Relaxed surfaces of Be5Rh4Pd2 (I4/mmm)

Miller indices refer to the conventional cell with roughly a = 2.8 Å, c = 31.4 Å. A slab's termination, or an adsorbate's site, needn't be the most stable one. Unless it was free, the lattice is the bulk crystal's, which may come from another functional.

A (001) slab (5 Be, 2 Pd and 4 Rh atoms), relaxed in RPBE with the first 8 atoms held:
11
Lattice="2.8097 0 0 0 2.8097 0 0 0 28.8271" pbc="T T F"
Pd 0 0 5.989
Be 1.405 1.405 7.41
Rh 0 0 8.744
Be 1.405 1.405 10.121
Rh 0 0 11.511
Be 1.405 1.405 12.794
Pd 0 0 14.322
Be 1.405 1.405 15.83
Rh 0 0 17.138
Rh 1.405 1.405 19.105
Be 0 0 20.176

A (001) slab with N added as an adsorbate (20 Be, 1 N, 8 Pd and 16 Rh atoms), relaxed in RPBE with the first 32 atoms held:
45
Lattice="5.6195 0 0 0 5.6195 0 0 0 28.8271" pbc="T T F"
Pd 0 0 5.989
Pd 2.81 0 5.989
Pd 0 2.81 5.989
Pd 2.81 2.81 5.989
Be 1.405 1.405 7.41
Be 4.215 1.405 7.41
Be 1.405 4.215 7.41
Be 4.215 4.215 7.41
Rh 0 0 8.744
Rh 2.81 0 8.744
Rh 0 2.81 8.744
Rh 2.81 2.81 8.744
Be 1.405 1.405 10.121
Be 4.215 1.405 10.121
Be 1.405 4.215 10.121
Be 4.215 4.215 10.121
Rh 0 0 11.511
Rh 2.81 0 11.511
Rh 0 2.81 11.511
Rh 2.81 2.81 11.511
Be 1.405 1.405 12.794
Be 4.215 1.405 12.794
Be 1.405 4.215 12.794
Be 4.215 4.215 12.794
Pd 0 0 14.322
Pd 2.81 0 14.322
Pd 0 2.81 14.322
Pd 2.81 2.81 14.322
Be 1.405 1.405 15.83
Be 4.215 1.405 15.83
Be 1.405 4.215 15.83
Be 4.215 4.215 15.83
Rh 0.004 0 17.114
Rh 2.806 0 17.114
Rh 0.001 2.81 17.169
Rh 2.808 2.81 17.169
Rh 4.215 1.354 19.08
Rh 4.215 4.265 19.08
Rh 1.405 1.39 19.163
Rh 1.405 4.229 19.163
Be 2.91 2.81 20.087
Be 5.52 2.81 20.087
Be 2.939 0 20.429
Be 5.491 0 20.429
N 1.405 0 20.775

A (001) slab with N added as an adsorbate (20 Be, 1 N, 8 Pd and 16 Rh atoms), relaxed in RPBE with the first 32 atoms held:
45
Lattice="5.6195 0 0 0 5.6195 0 0 0 28.8271" pbc="T T F"
Pd 0 0 5.989
Pd 2.81 0 5.989
Pd 0 2.81 5.989
Pd 2.81 2.81 5.989
Be 1.405 1.405 7.41
Be 4.215 1.405 7.41
Be 1.405 4.215 7.41
Be 4.215 4.215 7.41
Rh 0 0 8.744
Rh 2.81 0 8.744
Rh 0 2.81 8.744
Rh 2.81 2.81 8.744
Be 1.405 1.405 10.121
Be 4.215 1.405 10.121
Be 1.405 4.215 10.121
Be 4.215 4.215 10.121
Rh 0 0 11.511
Rh 2.81 0 11.511
Rh 0 2.81 11.511
Rh 2.81 2.81 11.511
Be 1.405 1.405 12.794
Be 4.215 1.405 12.794
Be 1.405 4.215 12.794
Be 4.215 4.215 12.794
Pd 0 0 14.322
Pd 2.81 0 14.322
Pd 0 2.81 14.322
Pd 2.81 2.81 14.322
Be 1.405 1.405 15.83
Be 4.215 1.405 15.83
Be 1.405 4.215 15.83
Be 4.215 4.215 15.83
Rh 2.842 2.842 17.146
Rh 5.587 2.842 17.146
Rh 2.842 5.587 17.146
Rh 5.587 5.587 17.146
Rh 1.405 1.405 18.844
Rh 4.215 1.405 19.141
Rh 1.405 4.215 19.141
Rh 4.215 4.215 19.335
Be 0.232 0.232 20.451
Be 2.578 0.231 20.45
Be 0.231 2.578 20.45
Be 2.578 2.578 20.451
N 1.405 1.405 21.018

A (001) slab with O added as an adsorbate (20 Be, 1 O, 8 Pd and 16 Rh atoms), relaxed in RPBE with the first 32 atoms held:
45
Lattice="5.6195 0 0 0 5.6195 0 0 0 28.8271" pbc="T T F"
Pd 0 0 5.989
Pd 2.81 0 5.989
Pd 0 2.81 5.989
Pd 2.81 2.81 5.989
Be 1.405 1.405 7.41
Be 4.215 1.405 7.41
Be 1.405 4.215 7.41
Be 4.215 4.215 7.41
Rh 0 0 8.744
Rh 2.81 0 8.744
Rh 0 2.81 8.744
Rh 2.81 2.81 8.744
Be 1.405 1.405 10.121
Be 4.215 1.405 10.121
Be 1.405 4.215 10.121
Be 4.215 4.215 10.121
Rh 0 0 11.511
Rh 2.81 0 11.511
Rh 0 2.81 11.511
Rh 2.81 2.81 11.511
Be 1.405 1.405 12.794
Be 4.215 1.405 12.794
Be 1.405 4.215 12.794
Be 4.215 4.215 12.794
Pd 0 0 14.322
Pd 2.81 0 14.322
Pd 0 2.81 14.322
Pd 2.81 2.81 14.322
Be 1.405 1.405 15.83
Be 4.215 1.405 15.83
Be 1.405 4.215 15.83
Be 4.215 4.215 15.83
Rh 2.815 0 17.113
Rh 5.614 0 17.113
Rh 0.011 2.81 17.169
Rh 2.799 2.81 17.169
Rh 4.215 1.337 19.13
Rh 1.405 1.43 19.09
Rh 1.405 4.189 19.09
Rh 4.215 4.282 19.13
Be 2.893 2.81 20.096
Be 5.536 2.81 20.096
Be 2.814 0 20.46
Be 5.615 0 20.46
O 1.405 0 21.069

A (001) slab with O added as an adsorbate (20 Be, 1 O, 8 Pd and 16 Rh atoms), relaxed in RPBE with the first 32 atoms held:
45
Lattice="5.6195 0 0 0 5.6195 0 0 0 28.8271" pbc="T T F"
Pd 0 0 5.989
Pd 2.81 0 5.989
Pd 0 2.81 5.989
Pd 2.81 2.81 5.989
Be 1.405 1.405 7.41
Be 4.215 1.405 7.41
Be 1.405 4.215 7.41
Be 4.215 4.215 7.41
Rh 0 0 8.744
Rh 2.81 0 8.744
Rh 0 2.81 8.744
Rh 2.81 2.81 8.744
Be 1.405 1.405 10.121
Be 4.215 1.405 10.121
Be 1.405 4.215 10.121
Be 4.215 4.215 10.121
Rh 0 0 11.511
Rh 2.81 0 11.511
Rh 0 2.81 11.511
Rh 2.81 2.81 11.511
Be 1.405 1.405 12.794
Be 4.215 1.405 12.794
Be 1.405 4.215 12.794
Be 4.215 4.215 12.794
Pd 0 0 14.322
Pd 2.81 0 14.322
Pd 0 2.81 14.322
Pd 2.81 2.81 14.322
Be 1.405 1.405 15.83
Be 4.215 1.405 15.83
Be 1.405 4.215 15.83
Be 4.215 4.215 15.83
Rh 5.608 5.608 17.117
Rh 2.831 2.831 17.163
Rh 5.571 2.853 17.163
Rh 2.853 5.571 17.163
Rh 1.405 1.405 18.813
Rh 4.226 1.352 19.199
Rh 1.352 4.226 19.199
Rh 4.261 4.261 19.201
Be 2.82 2.82 20.063
Be 0.038 0.038 20.56
Be 2.206 0.406 20.657
Be 0.406 2.206 20.657
O 0.933 0.933 21.538
